Relaxed structures: Fm-3m Pt(111) on P2/c ScTaO4(110)

11 cells of Pt(111) on 2 of ScTaO4(110), with [2-31] along [1-10]; the film is strained by +3.4% and −0.4% in the plane and −1.8% along its normal. The learned potential PET-MAD placed the film on the substrate, for up to three pairs of terminations. DFT then relaxed up to 6 Å on each side of the interface, with the rest of the substrate held and the rest of the film rigid, and the same atoms of each slab alone.

The interface (O80Pt66Sc20Ta20), relaxed in r2SCAN+rVV10:
186
Lattice="-0.1221 7.4342 0 -10.2169 0 0 0 0 44.8" pbc="T T F"
O -8.853 0.898 6.763
O -3.745 0.898 6.763
O -8.394 4.347 6.826
O -3.286 4.347 6.826
Sc -8.621 6.354 7.396
Sc -3.513 6.354 7.396
Ta -8.872 2.64 7.507
Ta -3.764 2.64 7.507
O -5.492 3.022 7.919
O -0.383 3.022 7.919
O -6.865 6.916 8.017
O -1.757 6.916 8.017
O -7.984 2.359 9.141
O -2.876 2.359 9.141
O -9.606 6.033 9.154
O -4.498 6.033 9.154
Ta -6.19 6.923 9.743
Ta -1.082 6.923 9.743
Sc -6.192 3.192 9.791
Sc -1.083 3.192 9.791
O -5.337 1.213 9.991
O -0.229 1.213 9.991
O -7.102 5.03 10.025
O -1.994 5.03 10.025
O -9.549 3.717 10.842
O -4.441 3.717 10.842
O -7.835 7.325 10.795
O -2.727 7.325 10.795
Sc -8.721 1.682 11.056
Sc -3.613 1.682 11.056
Ta -8.745 5.409 11.057
Ta -3.637 5.409 11.057
O -5.266 6.382 11.587
O -0.158 6.382 11.587
O -6.998 2.675 11.711
O -1.889 2.675 11.711
O -7.994 5.328 12.785
O -2.885 5.328 12.785
O -9.679 1.627 12.885
O -4.571 1.627 12.885
Ta -6.202 2.616 13.42
Ta -1.094 2.616 13.42
Sc -6.263 6.332 13.421
Sc -1.155 6.332 13.421
O -5.439 4.335 13.625
O -0.331 4.335 13.625
O -7.125 0.713 13.658
O -2.017 0.713 13.658
O -7.834 2.98 14.484
O -2.725 2.98 14.484
O -9.642 6.793 14.517
O -4.533 6.793 14.517
Ta -8.757 1.078 14.721
Ta -3.648 1.078 14.721
Sc -8.818 4.796 14.721
Sc -3.709 4.796 14.721
O -5.28 2.066 15.257
O -0.171 2.066 15.257
O -7.087 5.8 15.357
O -1.979 5.8 15.357
O -7.994 0.995 16.451
O -2.885 0.995 16.451
O -9.802 4.729 16.55
O -4.693 4.729 16.55
Sc -6.263 1.999 17.087
Sc -1.155 1.999 17.087
Ta -6.324 5.717 17.086
Ta -1.216 5.717 17.086
O -5.439 0.002 17.291
O -0.331 0.002 17.291
O -7.247 3.815 17.324
O -2.139 3.815 17.324
O -7.956 6.082 18.149
O -2.848 6.082 18.149
O -9.642 2.46 18.182
O -4.533 2.46 18.182
Sc -8.818 0.463 18.386
Sc -3.709 0.463 18.386
Ta -8.879 4.179 18.387
Ta -3.77 4.179 18.387
O -5.402 5.168 18.923
O -0.293 5.168 18.923
O -7.087 1.467 19.023
O -1.979 1.467 19.023
O -8.089 4.111 20.099
O -2.986 4.119 20.102
O -9.824 0.405 20.208
O -4.694 0.395 20.222
Ta -1.221 1.377 20.748
Sc -1.262 5.141 20.731
Ta -6.328 1.359 20.752
Sc -6.356 5.101 20.758
O -0.465 3.102 20.944
O -5.528 3.058 20.958
O -7.378 6.884 20.994
O -2.262 6.918 20.999
O -7.972 1.74 21.787
O -2.848 1.759 21.824
O -9.782 5.573 21.84
O -4.65 5.551 21.874
Sc -8.926 3.559 21.966
Sc -3.771 3.583 22.012
Ta -9.008 7.295 22.086
Ta -3.899 7.286 22.083
O -5.47 0.727 22.643
O -0.315 0.849 22.644
O -7.15 4.396 22.654
O -2.041 4.575 22.689
O -4.648 3.43 23.82
O -8.261 7.152 23.753
O -3.187 7.296 23.784
O -9.637 3.719 23.852
Ta -6.318 3.939 24.263
Ta -1.037 4.42 24.264
Sc -6.404 0.319 24.447
Sc -1.407 0.745 24.415
O -7.084 2.26 24.795
O -1.876 2.781 24.816
O -0.826 6.266 24.808
O -6.143 5.734 24.902
Pt -1.729 3.517 26.812
Pt -7.333 2.196 26.878
Pt -9.138 4.261 26.934
Pt -6.341 5.019 26.871
Pt -0.815 6.298 26.89
Pt -5.314 0.298 27
Pt -2.643 0.832 27.016
Pt -10.058 1.519 26.951
Pt -4.475 2.91 26.963
Pt -3.616 5.609 26.992
Pt -8.288 6.968 26.971
Pt -6.088 3.418 29.1
Pt -0.558 4.645 29.097
Pt -6.958 0.675 29.179
Pt -1.391 1.98 29.198
Pt -8.827 2.664 29.155
Pt -3.278 4.022 29.175
Pt -7.962 5.394 29.172
Pt -5.175 6.079 29.228
Pt -2.401 6.717 29.208
Pt -9.887 7.353 29.192
Pt -4.179 1.366 29.259
Pt -7.627 3.794 31.348
Pt -1.079 0.398 31.399
Pt -8.537 1.073 31.364
Pt -5.778 1.786 31.376
Pt -2.947 2.455 31.387
Pt -0.173 3.109 31.371
Pt -4.865 4.457 31.39
Pt -2.076 5.126 31.362
Pt -9.544 5.779 31.373
Pt -6.765 6.503 31.378
Pt -3.969 7.181 31.409
Pt -5.426 0.16 33.574
Pt -2.651 0.836 33.574
Pt -10.092 1.512 33.574
Pt -7.317 2.188 33.574
Pt -4.542 2.863 33.574
Pt -1.766 3.539 33.574
Pt -9.208 4.215 33.574
Pt -6.433 4.891 33.574
Pt -3.657 5.567 33.574
Pt -0.882 6.242 33.574
Pt -8.324 6.918 33.574
Pt -6.993 0.597 35.779
Pt -4.217 1.273 35.779
Pt -1.442 1.948 35.779
Pt -8.883 2.624 35.779
Pt -6.108 3.3 35.779
Pt -3.333 3.976 35.779
Pt -0.558 4.652 35.779
Pt -7.999 5.328 35.779
Pt -5.224 6.003 35.779
Pt -2.449 6.679 35.779
Pt -9.89 7.355 35.779
Pt -1.115 0.357 38.024
Pt -8.557 1.033 38.024
Pt -5.782 1.709 38.024
Pt -3.006 2.385 38.024
Pt -0.231 3.061 38.024
Pt -7.673 3.736 38.024
Pt -4.897 4.412 38.024
Pt -2.122 5.088 38.024
Pt -9.563 5.764 38.024
Pt -6.788 6.44 38.024
Pt -4.013 7.116 38.024

The strained slab of Fm-3m Pt(111) alone (Pt66), relaxed in r2SCAN+rVV10:
66
Lattice="-0.1221 7.4342 0 -10.2169 0 0 0 0 25.6" pbc="T T F"
Pt -5.376 0.234 7.291
Pt -2.6 0.91 7.291
Pt -10.041 1.587 7.29
Pt -7.267 2.261 7.29
Pt -4.49 2.938 7.29
Pt -1.716 3.614 7.29
Pt -9.157 4.29 7.29
Pt -6.382 4.964 7.29
Pt -3.607 5.641 7.29
Pt -0.83 6.318 7.29
Pt -8.273 6.992 7.29
Pt -6.942 0.662 9.523
Pt -4.166 1.338 9.523
Pt -1.39 2.014 9.524
Pt -8.832 2.691 9.524
Pt -6.057 3.365 9.523
Pt -3.281 4.041 9.524
Pt -0.506 4.718 9.524
Pt -7.947 5.394 9.524
Pt -5.172 6.069 9.523
Pt -2.397 6.744 9.523
Pt -9.839 7.421 9.524
Pt -1.069 0.418 11.712
Pt -8.51 1.094 11.712
Pt -5.734 1.77 11.712
Pt -2.959 2.445 11.712
Pt -0.184 3.121 11.712
Pt -7.625 3.797 11.712
Pt -4.85 4.473 11.712
Pt -2.075 5.148 11.712
Pt -9.516 5.825 11.712
Pt -6.74 6.501 11.712
Pt -3.966 7.176 11.712
Pt -5.419 0.17 13.903
Pt -2.644 0.846 13.903
Pt -10.086 1.522 13.903
Pt -7.31 2.198 13.903
Pt -4.535 2.874 13.903
Pt -1.76 3.549 13.903
Pt -9.201 4.225 13.903
Pt -6.426 4.901 13.903
Pt -3.651 5.577 13.903
Pt -0.875 6.253 13.903
Pt -8.317 6.929 13.903
Pt -6.986 0.607 16.108
Pt -4.211 1.283 16.108
Pt -1.435 1.958 16.108
Pt -8.877 2.634 16.108
Pt -6.102 3.31 16.108
Pt -3.326 3.986 16.108
Pt -0.551 4.662 16.108
Pt -7.992 5.338 16.108
Pt -5.217 6.013 16.108
Pt -2.442 6.689 16.108
Pt -9.883 7.365 16.108
Pt -1.109 0.367 18.353
Pt -8.55 1.043 18.353
Pt -5.775 1.719 18.353
Pt -3 2.395 18.353
Pt -0.224 3.071 18.353
Pt -7.666 3.747 18.353
Pt -4.891 4.422 18.353
Pt -2.115 5.098 18.353
Pt -9.557 5.774 18.353
Pt -6.782 6.45 18.353
Pt -4.006 7.126 18.353
